Relaxed surfaces of FeVO3 (R-3)

Miller indices refer to the conventional cell with roughly a = 5.0 Å, c = 13.9 Å. A slab's termination, or an adsorbate's site, needn't be the most stable one. Unless it was free, the lattice is the bulk crystal's, which may come from another functional.

A (01-12) slab (8 Fe, 24 O and 8 V atoms, net moment 24 μB), relaxed in r2SCAN+U with the first 12 atoms held:
40
Lattice="5.443 0 0 0 10.0906 0 0 0 20.5344" pbc="T T F"
O 0.86 1.815 5.661
O 0.859 6.86 5.66
O 3.769 0.905 6.284
O 3.768 5.95 6.283
Fe 1.938 0.197 6.371
Fe 1.937 5.242 6.372
V 4.939 2.356 6.511
V 4.939 7.401 6.511
O 3.374 3.494 6.965
O 0.453 4.105 7.036
O 3.375 8.539 6.965
O 0.454 9.15 7.035
V 4.394 4.952 7.815
V 4.395 9.998 7.815
Fe 1.881 2.612 7.946
Fe 1.88 7.658 7.944
O 5.342 1.66 8.19
O 5.342 6.704 8.189
O 2.568 0.713 8.555
O 2.567 5.758 8.554
O 4.386 4.325 9.475
O 4.387 9.369 9.473
O 1.612 3.378 9.841
O 1.611 8.423 9.841
Fe 5.073 2.425 10.086
Fe 5.073 7.471 10.084
V 2.56 0.085 10.215
V 2.558 5.132 10.215
O 1.059 0.931 10.994
O 1.057 5.978 10.995
O 3.58 1.544 11.065
O 3.58 6.59 11.065
V 2.015 2.681 11.519
V 2.015 7.727 11.518
O 3.184 4.134 11.745
Fe 5.015 4.841 11.66
O 3.189 9.177 11.744
Fe 5.019 9.885 11.661
O 0.65 3.222 12.368
O 0.655 8.269 12.375

A (01-12) slab with O2H added as an adsorbate (8 Fe, 1 H, 26 O and 8 V atoms, net moment 25 μB), relaxed in r2SCAN+U with the first 12 atoms held:
43
Lattice="5.443 0 0 0 10.0906 0 0 0 20.5344" pbc="T T F"
O 0.86 1.815 5.661
O 0.859 6.86 5.66
O 3.769 0.905 6.284
O 3.768 5.95 6.283
Fe 1.938 0.197 6.371
Fe 1.937 5.242 6.372
V 4.939 2.356 6.511
V 4.939 7.401 6.511
O 3.374 3.494 6.965
O 0.453 4.105 7.036
O 3.375 8.539 6.965
O 0.454 9.15 7.035
V 4.387 4.946 7.819
V 4.402 10.009 7.791
Fe 1.879 7.663 7.943
Fe 1.885 2.654 8.01
O 5.324 1.661 8.185
O 5.336 6.707 8.19
O 2.506 0.684 8.465
O 2.541 5.763 8.561
O 4.354 4.349 9.495
O 4.362 9.383 9.478
O 1.624 8.44 9.835
O 1.627 3.361 9.885
V 2.557 0.143 10.125
Fe 5.157 2.493 10.11
Fe 5.053 7.462 10.074
V 2.478 5.079 10.191
O 1.066 0.982 10.94
O 3.552 1.584 10.877
O 1.019 5.988 10.987
O 3.554 6.593 11.087
V 2.022 7.746 11.507
Fe 4.937 4.901 11.633
Fe 5.02 9.895 11.569
V 2.077 2.59 11.837
O 3.101 4.138 11.781
O 3.149 9.287 11.805
O 0.567 3.243 12.219
O 0.645 8.294 12.336
H 2.648 0.435 12.899
O 2.105 1.18 13.315
O 2.959 2.32 13.436

A (01-12) slab with O2H added as an adsorbate (8 Fe, 1 H, 26 O and 8 V atoms, net moment 25 μB), relaxed in r2SCAN+U with the first 12 atoms held:
43
Lattice="5.443 0 0 0 10.0906 0 0 0 20.5344" pbc="T T F"
O 0.86 1.815 5.661
O 0.859 6.86 5.66
O 3.769 0.905 6.284
O 3.768 5.95 6.283
Fe 1.938 0.197 6.371
Fe 1.937 5.242 6.372
V 4.939 2.356 6.511
V 4.939 7.401 6.511
O 3.374 3.494 6.965
O 0.453 4.105 7.036
O 3.375 8.539 6.965
O 0.454 9.15 7.035
V 4.382 4.956 7.814
V 4.39 9.992 7.808
Fe 1.904 2.6 7.954
Fe 1.886 7.659 7.959
O 5.3 1.686 8.228
O 5.332 6.7 8.194
O 2.528 0.663 8.48
O 2.59 5.768 8.569
O 4.352 9.344 9.437
O 4.36 4.257 9.496
O 1.596 3.385 9.747
O 1.61 8.439 9.84
Fe 5.16 2.497 10.095
Fe 5.056 7.512 10.094
V 2.596 0.104 10.166
V 2.422 5.046 10.202
O 3.559 1.64 10.832
O 1.021 0.954 10.851
O 0.994 6.014 10.945
O 3.556 6.587 11.091
V 2.052 7.74 11.495
Fe 4.844 4.946 11.578
V 1.968 2.575 11.703
O 3.231 9.256 11.73
O 3.006 4.144 11.8
O 0.325 3.209 11.929
Fe 5.089 9.999 11.89
O 0.74 8.256 12.435
O 2.105 1.73 13.325
O 1.072 0.705 13.541
H 1.635 10.012 13.647

A (01-12) slab with O2H added as an adsorbate (8 Fe, 1 H, 26 O and 8 V atoms, net moment 25 μB), relaxed in r2SCAN+U with the first 12 atoms held:
43
Lattice="5.443 0 0 0 10.0906 0 0 0 20.5344" pbc="T T F"
O 0.86 1.815 5.661
O 0.859 6.86 5.66
O 3.769 0.905 6.284
O 3.768 5.95 6.283
Fe 1.938 0.197 6.371
Fe 1.937 5.242 6.372
V 4.939 2.356 6.511
V 4.939 7.401 6.511
O 3.374 3.494 6.965
O 0.453 4.105 7.036
O 3.375 8.539 6.965
O 0.454 9.15 7.035
V 4.392 4.948 7.813
V 4.4 10.008 7.802
Fe 1.902 2.604 7.989
Fe 1.861 7.711 7.967
O 5.342 1.669 8.187
O 5.321 6.701 8.187
O 2.579 0.68 8.518
O 2.507 5.786 8.539
O 4.309 4.335 9.504
O 4.426 9.35 9.456
O 1.638 3.378 9.848
O 1.688 8.456 9.862
Fe 5.135 2.479 10.11
V 2.461 5.116 10.14
Fe 5.081 7.543 10.076
V 2.632 0.135 10.209
O 1.093 0.976 10.921
O 3.562 1.626 10.946
O 1.023 6.082 10.916
O 3.58 6.481 11.119
V 2.077 7.74 11.518
Fe 4.876 4.932 11.579
V 1.967 2.661 11.747
O 3.305 9.197 11.734
Fe 5.097 10.018 11.837
O 2.967 4.051 11.909
O 0.374 3.292 12.063
O 0.81 8.298 12.483
O 2.099 1.652 13.279
O 1.032 0.763 13.603
H 1.515 10.011 13.689

A (01-12) slab with O2H added as an adsorbate (8 Fe, 1 H, 26 O and 8 V atoms, net moment 25 μB), relaxed in r2SCAN+U with the first 12 atoms held:
43
Lattice="5.443 0 0 0 10.0906 0 0 0 20.5344" pbc="T T F"
O 0.86 1.815 5.661
O 0.859 6.86 5.66
O 3.769 0.905 6.284
O 3.768 5.95 6.283
Fe 1.938 0.197 6.371
Fe 1.937 5.242 6.372
V 4.939 2.356 6.511
V 4.939 7.401 6.511
O 3.374 3.494 6.965
O 0.453 4.105 7.036
O 3.375 8.539 6.965
O 0.454 9.15 7.035
V 4.396 4.947 7.804
V 4.398 10.009 7.803
Fe 1.867 7.69 7.941
Fe 1.901 2.616 8.008
O 5.34 1.671 8.185
O 5.323 6.705 8.192
O 2.526 0.673 8.501
O 2.509 5.749 8.527
O 4.351 4.346 9.491
O 4.398 9.403 9.47
O 1.606 8.436 9.822
O 1.651 3.336 9.92
Fe 5.162 2.468 10.117
V 2.499 5.096 10.143
Fe 5.059 7.505 10.077
V 2.578 0.148 10.194
O 3.578 1.596 10.919
O 1.094 0.981 11.03
O 1.045 5.98 10.96
O 3.563 6.544 11.045
V 2.018 7.74 11.487
Fe 4.945 4.923 11.569
Fe 5.022 9.929 11.639
O 3.198 9.183 11.704
V 2.066 2.677 11.838
O 3.105 4.111 11.821
O 0.509 3.286 12.203
O 0.64 8.267 12.324
O 2.33 1.521 13.263
O 2.381 2.715 14.056
H 1.466 2.79 14.38

A (01-12) slab with O2H added as an adsorbate (8 Fe, 1 H, 26 O and 8 V atoms, net moment 25 μB), relaxed in r2SCAN+U with the first 12 atoms held:
43
Lattice="5.443 0 0 0 10.0906 0 0 0 20.5344" pbc="T T F"
O 0.86 1.815 5.661
O 0.859 6.86 5.66
O 3.769 0.905 6.284
O 3.768 5.95 6.283
Fe 1.938 0.197 6.371
Fe 1.937 5.242 6.372
V 4.939 2.356 6.511
V 4.939 7.401 6.511
O 3.374 3.494 6.965
O 0.453 4.105 7.036
O 3.375 8.539 6.965
O 0.454 9.15 7.035
V 4.398 4.955 7.818
V 4.402 9.996 7.806
Fe 1.88 7.67 7.932
Fe 1.903 2.622 7.978
O 5.335 1.664 8.188
O 5.34 6.723 8.202
O 2.491 0.666 8.519
O 2.558 5.76 8.555
O 4.321 9.332 9.42
O 4.394 4.355 9.501
O 1.682 8.494 9.811
O 1.69 3.349 9.881
Fe 5.266 2.485 10.087
Fe 5.067 7.542 10.111
V 2.555 0.177 10.213
V 2.535 5.1 10.191
O 3.598 1.552 10.749
O 1.108 0.839 10.988
O 1.056 6.02 10.952
O 3.567 6.608 11.063
V 2.04 7.752 11.468
Fe 5.006 4.895 11.585
O 3.188 9.226 11.699
V 2.178 2.656 11.777
O 3.164 4.186 11.838
Fe 4.992 9.983 12.051
O 0.54 3.211 12.213
O 0.629 8.311 12.281
H 4.773 2.29 13.048
O 2.876 1.719 13.207
O 4.294 1.47 13.359

A (01-12) slab with O2H added as an adsorbate (8 Fe, 1 H, 26 O and 8 V atoms, net moment 25 μB), relaxed in r2SCAN+U with the first 12 atoms held:
43
Lattice="5.443 0 0 0 10.0906 0 0 0 20.5344" pbc="T T F"
O 0.86 1.815 5.661
O 0.859 6.86 5.66
O 3.769 0.905 6.284
O 3.768 5.95 6.283
Fe 1.938 0.197 6.371
Fe 1.937 5.242 6.372
V 4.939 2.356 6.511
V 4.939 7.401 6.511
O 3.374 3.494 6.965
O 0.453 4.105 7.036
O 3.375 8.539 6.965
O 0.454 9.15 7.035
V 4.391 4.953 7.809
V 4.393 10 7.806
Fe 1.873 7.669 7.932
Fe 1.905 2.613 7.97
O 5.314 1.7 8.235
O 5.319 6.701 8.198
O 2.499 0.668 8.468
O 2.555 5.755 8.542
O 4.316 9.32 9.411
O 4.368 4.282 9.5
O 1.607 3.383 9.81
O 1.599 8.436 9.792
V 2.567 0.088 10.144
Fe 5.038 7.539 10.123
Fe 5.249 2.505 10.153
V 2.461 5.098 10.171
O 3.61 1.615 10.772
O 1.008 6.001 10.947
O 1.063 0.967 10.96
O 3.526 6.576 11.055
V 1.988 7.762 11.475
Fe 4.924 4.891 11.556
V 2.183 2.577 11.723
O 3.156 9.215 11.688
O 3.048 4.149 11.807
Fe 4.959 10.079 11.958
O 0.361 3.145 12.059
O 0.57 8.33 12.242
H 4.717 2.271 13.017
O 2.792 1.813 13.257
O 4.21 1.475 13.377

A (01-12) slab with O2H added as an adsorbate (8 Fe, 1 H, 26 O and 8 V atoms, net moment 25 μB), relaxed in r2SCAN+U with the first 12 atoms held:
43
Lattice="5.443 0 0 0 10.0906 0 0 0 20.5344" pbc="T T F"
O 0.86 1.815 5.661
O 0.859 6.86 5.66
O 3.769 0.905 6.284
O 3.768 5.95 6.283
Fe 1.938 0.197 6.371
Fe 1.937 5.242 6.372
V 4.939 2.356 6.511
V 4.939 7.401 6.511
O 3.374 3.494 6.965
O 0.453 4.105 7.036
O 3.375 8.539 6.965
O 0.454 9.15 7.035
V 4.404 4.956 7.807
V 4.401 10.003 7.804
Fe 1.868 7.691 7.939
Fe 1.905 2.621 7.993
O 5.349 1.671 8.184
O 5.323 6.716 8.201
O 2.504 0.678 8.504
O 2.516 5.75 8.538
O 4.334 9.347 9.429
O 4.376 4.362 9.502
O 1.606 8.44 9.822
O 1.669 3.361 9.931
Fe 5.211 2.468 10.09
Fe 5.068 7.551 10.127
V 2.576 0.123 10.182
V 2.537 5.127 10.16
O 3.601 1.604 10.857
O 1.075 5.985 11.004
O 1.122 1 11.091
O 3.572 6.558 11.059
V 2.008 7.766 11.504
Fe 5.006 4.898 11.592
O 3.192 9.195 11.712
V 2.148 2.647 11.789
O 3.169 4.098 11.826
Fe 4.967 0.004 11.908
O 0.606 3.231 12.326
O 0.595 8.333 12.265
H 4.726 2.282 13.179
O 2.843 1.879 13.307
O 4.203 1.481 13.443

A (01-12) slab (8 Fe, 24 O and 8 V atoms, net moment 24 μB), relaxed in r2SCAN+U with the first 12 atoms held:
40
Lattice="5.443 0 0 0 10.0906 0 0 0 20.5344" pbc="T T F"
O 0.86 1.815 5.661
O 0.859 6.86 5.66
O 3.769 0.905 6.284
O 3.768 5.95 6.283
Fe 1.938 0.197 6.371
Fe 1.937 5.242 6.372
V 4.939 2.356 6.511
V 4.939 7.401 6.511
O 3.374 3.494 6.965
O 0.453 4.105 7.036
O 3.375 8.539 6.965
O 0.454 9.15 7.035
V 4.381 4.949 7.813
V 4.391 10.004 7.805
Fe 1.882 2.603 7.931
Fe 1.883 7.658 7.944
O 5.305 1.689 8.228
O 5.338 6.691 8.184
O 2.526 0.671 8.483
O 2.584 5.768 8.549
O 4.371 4.287 9.502
O 4.37 9.362 9.456
O 1.608 3.395 9.75
O 1.595 8.438 9.816
Fe 5.043 7.476 10.057
V 2.569 0.098 10.163
Fe 5.168 2.532 10.173
V 2.475 5.105 10.208
O 1.055 0.924 10.947
O 3.62 1.577 10.87
O 1.006 6.021 10.946
O 3.545 6.614 11.063
V 2.036 2.664 11.512
V 2.001 7.751 11.491
Fe 4.896 4.94 11.601
Fe 5.017 9.868 11.611
O 3.168 9.226 11.725
O 3.052 4.195 11.799
O 0.335 3.186 11.992
O 0.652 8.287 12.375
